Relaxed crystal structures

MgP2N4 (R-3), relaxed in r2SCAN:
{"group": "R-3", "cell": {"a": 13.294, "c": 8.839}, "sites": [["Mg", "18f", 0.1896, 0.9807, 0.7578], ["P", "18f", 0.1991, 0.998, 0.4183], ["P", "18f", 0.1939, 0.9777, 0.0848], ["N", "18f", 0.1885, 0.1347, 0.7464], ["N", "18f", 0.3526, 0.0039, 0.7489], ["N", "18f", 0.1094, 0.8884, 0.9545], ["N", "18f", 0.1246, 0.9119, 0.5532]]}

MgWSiN4 (R-3), relaxed in r2SCAN:
{"group": "R-3", "cell": {"a": 14.022, "c": 9.637}, "sites": [["Mg", "18f", 0.1754, 0.971, 0.7414], ["Si", "18f", 0.1891, 0.9787, 0.429], ["W", "18f", 0.2008, 0.9695, 0.0908], ["N", "18f", 0.1999, 0.1327, 0.7382], ["N", "18f", 0.3378, 0.0134, 0.7629], ["N", "18f", 0.1117, 0.8884, 0.9357], ["N", "18f", 0.1128, 0.8925, 0.5583]]}

MgWSiN4 (R3), no spin, relaxed in r2SCAN:
{"group": "R3", "cell": {"a": 14.216, "c": 9.58}, "sites": [["Mg", "9b", 0.1874, 0.9805, 0.752], ["Mg", "9b", 0.8102, 0.022, 0.2455], ["Si", "9b", 0.1974, 0.9882, 0.4152], ["W", "9b", 0.806, 0.0116, 0.5819], ["W", "9b", 0.1958, 0.9803, 0.0831], ["Si", "9b", 0.804, 0.0194, 0.9158], ["N", "9b", 0.1964, 0.1311, 0.7565], ["N", "9b", 0.8004, 0.8685, 0.2579], ["N", "9b", 0.3436, 0.0083, 0.751], ["N", "9b", 0.6559, 1.0011, 0.2478], ["N", "9b", 0.1113, 0.8939, 0.9377], ["N", "9b", 0.8799, 0.1, 0.0557], ["N", "9b", 0.1238, 0.914, 0.5581], ["N", "9b", 0.8826, 0.098, 0.4315]]}

Mg2SiO4 (R-3), relaxed in r2SCAN:
{"group": "R-3", "cell": {"a": 13.895, "c": 9.349}, "sites": [["Mg", "18f", 0.0183, 0.2076, 0.0853], ["Mg", "18f", 0.024, 0.2175, 0.4193], ["Si", "18f", 0.2124, 0.1952, 0.2497], ["O", "18f", 0.1072, 0.2174, 0.2527], ["O", "18f", 0.3243, 0.3173, 0.2485], ["O", "18f", 0.21, 0.1253, 0.3929], ["O", "18f", 0.202, 0.1268, 0.1035]]}

Mg2SiO4 (R-3), relaxed in HSE06:
{"group": "R-3", "cell": {"a": 13.919, "c": 9.364}, "sites": [["Mg", "18f", 0.0169, 0.2072, 0.085], ["Mg", "18f", 0.0236, 0.2168, 0.4191], ["Si", "18f", 0.2116, 0.1954, 0.2496], ["O", "18f", 0.1066, 0.2174, 0.2518], ["O", "18f", 0.3234, 0.317, 0.2491], ["O", "18f", 0.2087, 0.1255, 0.3925], ["O", "18f", 0.202, 0.1276, 0.1036]]}

MgBeSiO4 (R3), relaxed in r2SCAN:
{"group": "R3", "cell": {"a": 13.139, "c": 8.806}, "sites": [["Mg", "9b", 0.1878, 0.9763, 0.755], ["Mg", "9b", 0.8101, 0.0171, 0.2464], ["Si", "9b", 0.1982, 0.9928, 0.4169], ["Be", "9b", 0.8038, 0.009, 0.5811], ["Be", "9b", 0.1954, 0.9797, 0.0842], ["Si", "9b", 0.8038, 0.0215, 0.9149], ["O", "9b", 0.196, 0.1312, 0.75], ["O", "9b", 0.8055, 0.8661, 0.2532], ["O", "9b", 0.3474, 0.0035, 0.7494], ["O", "9b", 0.6526, 0.9957, 0.2482], ["O", "9b", 0.1118, 0.8931, 0.9445], ["O", "9b", 0.8841, 0.1047, 0.055], ["O", "9b", 0.1221, 0.9092, 0.5573], ["O", "9b", 0.879, 0.0896, 0.4398]]}

Mg2VP3N8 (R3), relaxed in r2SCAN:
{"group": "R3", "cell": {"a": 13.532, "c": 9.039}, "sites": [["Mg", "9b", 0.1904, 0.9825, 0.7578], ["Mg", "9b", 0.8153, 0.0258, 0.2399], ["P", "9b", 0.1905, 0.9924, 0.4264], ["P", "9b", 0.8044, 0.0071, 0.58], ["V", "9b", 0.1939, 0.9748, 0.0818], ["P", "9b", 0.7985, 0.0238, 0.9031], ["N", "9b", 0.1986, 0.1379, 0.7418], ["N", "9b", 0.8151, 0.8693, 0.2636], ["N", "9b", 0.3546, 0.0163, 0.7627], ["N", "9b", 0.6476, 0.9903, 0.238], ["N", "9b", 0.1067, 0.8773, 0.9404], ["N", "9b", 0.8831, 0.1089, 0.0322], ["N", "9b", 0.1163, 0.9122, 0.5622], ["N", "9b", 0.8794, 0.0895, 0.4465]]}

Mg3BeSi2O8 (R3), relaxed in r2SCAN:
{"group": "R3", "cell": {"a": 13.442, "c": 9.09}, "sites": [["Mg", "9b", 0.1848, 0.9818, 0.7525], ["Mg", "9b", 0.8119, 0.0288, 0.257], ["Si", "9b", 0.1857, 0.9824, 0.43], ["Be", "9b", 0.8075, 0.0155, 0.5873], ["Mg", "9b", 0.195, 0.972, 0.0883], ["Si", "9b", 0.7959, 0.02, 0.91], ["O", "9b", 0.2035, 0.1354, 0.7541], ["O", "9b", 0.8134, 0.8829, 0.2761], ["O", "9b", 0.3448, 0.0244, 0.761], ["O", "9b", 0.6502, 0.9897, 0.2453], ["O", "9b", 0.1152, 0.878, 0.92], ["O", "9b", 0.8745, 0.0889, 0.0525], ["O", "9b", 0.1096, 0.9089, 0.5702], ["O", "9b", 0.8836, 0.1, 0.449]]}

Mg7Be5Si6O24 (P1), relaxed in r2SCAN:
{"group": "P1", "cell": {"a": 8.227, "b": 8.209, "c": 8.165, "alpha": 107.53, "beta": 107.82, "gamma": 107.64}, "sites": [["Mg", "1a", 0.9428, 0.5435, 0.7787], ["Mg", "1a", 0.5465, 0.7746, 0.9347], ["Mg", "1a", 0.7723, 0.9381, 0.5449], ["Mg", "1a", 0.055, 0.4513, 0.2327], ["Mg", "1a", 0.4645, 0.2338, 0.0616], ["Mg", "1a", 0.2181, 0.0662, 0.4622], ["Mg", "1a", 0.2819, 0.8651, 0.1162], ["Be", "1a", 0.8612, 0.1006, 0.2841], ["Be", "1a", 0.104, 0.2754, 0.8713], ["Be", "1a", 0.3795, 0.7852, 0.5682], ["Be", "1a", 0.7887, 0.5706, 0.3955], ["Be", "1a", 0.5729, 0.3865, 0.7933], ["Si", "1a", 0.6186, 0.2209, 0.4402], ["Si", "1a", 0.2108, 0.4254, 0.6216], ["Si", "1a", 0.4288, 0.6036, 0.2146], ["Si", "1a", 0.7194, 0.1292, 0.8972], ["Si", "1a", 0.1332, 0.8972, 0.7139], ["Si", "1a", 0.88, 0.7087, 0.1371], ["O", "1a", 0.9531, 0.6896, 0.626], ["O", "1a", 0.6741, 0.6116, 0.954], ["O", "1a", 0.616, 0.9421, 0.6903], ["O", "1a", 0.0574, 0.3083, 0.3933], ["O", "1a", 0.3133, 0.3776, 0.0642], ["O", "1a", 0.3941, 0.0844, 0.3477], ["O", "1a", 0.0991, 0.4092, 0.7545], ["O", "1a", 0.4288, 0.7296, 0.0969], ["O", "1a", 0.7405, 0.098, 0.4138], ["O", "1a", 0.8953, 0.5852, 0.2593], ["O", "1a", 0.5964, 0.2513, 0.9029], ["O", "1a", 0.2465, 0.8974, 0.5815], ["O", "1a", 0.0293, 0.7017, 0.0457], ["O", "1a", 0.7226, 0.0493, 0.0605], ["O", "1a", 0.0472, 0.055, 0.716], ["O", "1a", 0.9396, 0.2652, 0.9544], ["O", "1a", 0.282, 0.9637, 0.9311], ["O", "1a", 0.94, 0.9307, 0.2764], ["O", "1a", 0.6863, 0.3571, 0.6615], ["O", "1a", 0.3382, 0.6457, 0.6754], ["O", "1a", 0.6469, 0.6709, 0.3607], ["O", "1a", 0.316, 0.6501, 0.3439], ["O", "1a", 0.6554, 0.3499, 0.327], ["O", "1a", 0.3509, 0.3242, 0.6624]]}

Mg6ZnBe5Si6O24 (P1), relaxed in r2SCAN:
{"group": "P1", "cell": {"a": 8.224, "b": 8.21, "c": 8.186, "alpha": 107.67, "beta": 107.95, "gamma": 107.51}, "sites": [["Mg", "1a", 0.9428, 0.5435, 0.7787], ["Mg", "1a", 0.5419, 0.7752, 0.9363], ["Mg", "1a", 0.7689, 0.9378, 0.5443], ["Mg", "1a", 0.0507, 0.4498, 0.2317], ["Mg", "1a", 0.4639, 0.2339, 0.0613], ["Mg", "1a", 0.215, 0.064, 0.4615], ["Zn", "1a", 0.2765, 0.8654, 0.1159], ["Be", "1a", 0.8587, 0.1005, 0.2835], ["Be", "1a", 0.1019, 0.2743, 0.8705], ["Be", "1a", 0.3765, 0.783, 0.5681], ["Be", "1a", 0.7856, 0.57, 0.3957], ["Be", "1a", 0.5706, 0.3861, 0.7922], ["Si", "1a", 0.617, 0.2207, 0.4398], ["Si", "1a", 0.2082, 0.4243, 0.6209], ["Si", "1a", 0.4248, 0.6021, 0.2155], ["Si", "1a", 0.7169, 0.1281, 0.8962], ["Si", "1a", 0.1302, 0.8958, 0.7124], ["Si", "1a", 0.8759, 0.7077, 0.1373], ["O", "1a", 0.9508, 0.6886, 0.6259], ["O", "1a", 0.6702, 0.6114, 0.954], ["O", "1a", 0.613, 0.9409, 0.6893], ["O", "1a", 0.0539, 0.308, 0.3928], ["O", "1a", 0.3113, 0.3767, 0.0631], ["O", "1a", 0.3917, 0.0857, 0.3495], ["O", "1a", 0.097, 0.4073, 0.7536], ["O", "1a", 0.4255, 0.7291, 0.0986], ["O", "1a", 0.7378, 0.0969, 0.4125], ["O", "1a", 0.8913, 0.5844, 0.2592], ["O", "1a", 0.5945, 0.2511, 0.9018], ["O", "1a", 0.2433, 0.8954, 0.5803], ["O", "1a", 0.0241, 0.6962, 0.0449], ["O", "1a", 0.7198, 0.0491, 0.0598], ["O", "1a", 0.0442, 0.0536, 0.7142], ["O", "1a", 0.9373, 0.2634, 0.9537], ["O", "1a", 0.2814, 0.9649, 0.9295], ["O", "1a", 0.9375, 0.9302, 0.2755], ["O", "1a", 0.6851, 0.3571, 0.6612], ["O", "1a", 0.3352, 0.6452, 0.6764], ["O", "1a", 0.644, 0.6705, 0.3605], ["O", "1a", 0.3127, 0.6456, 0.3452], ["O", "1a", 0.6528, 0.3493, 0.3268], ["O", "1a", 0.3485, 0.3229, 0.6603]]}
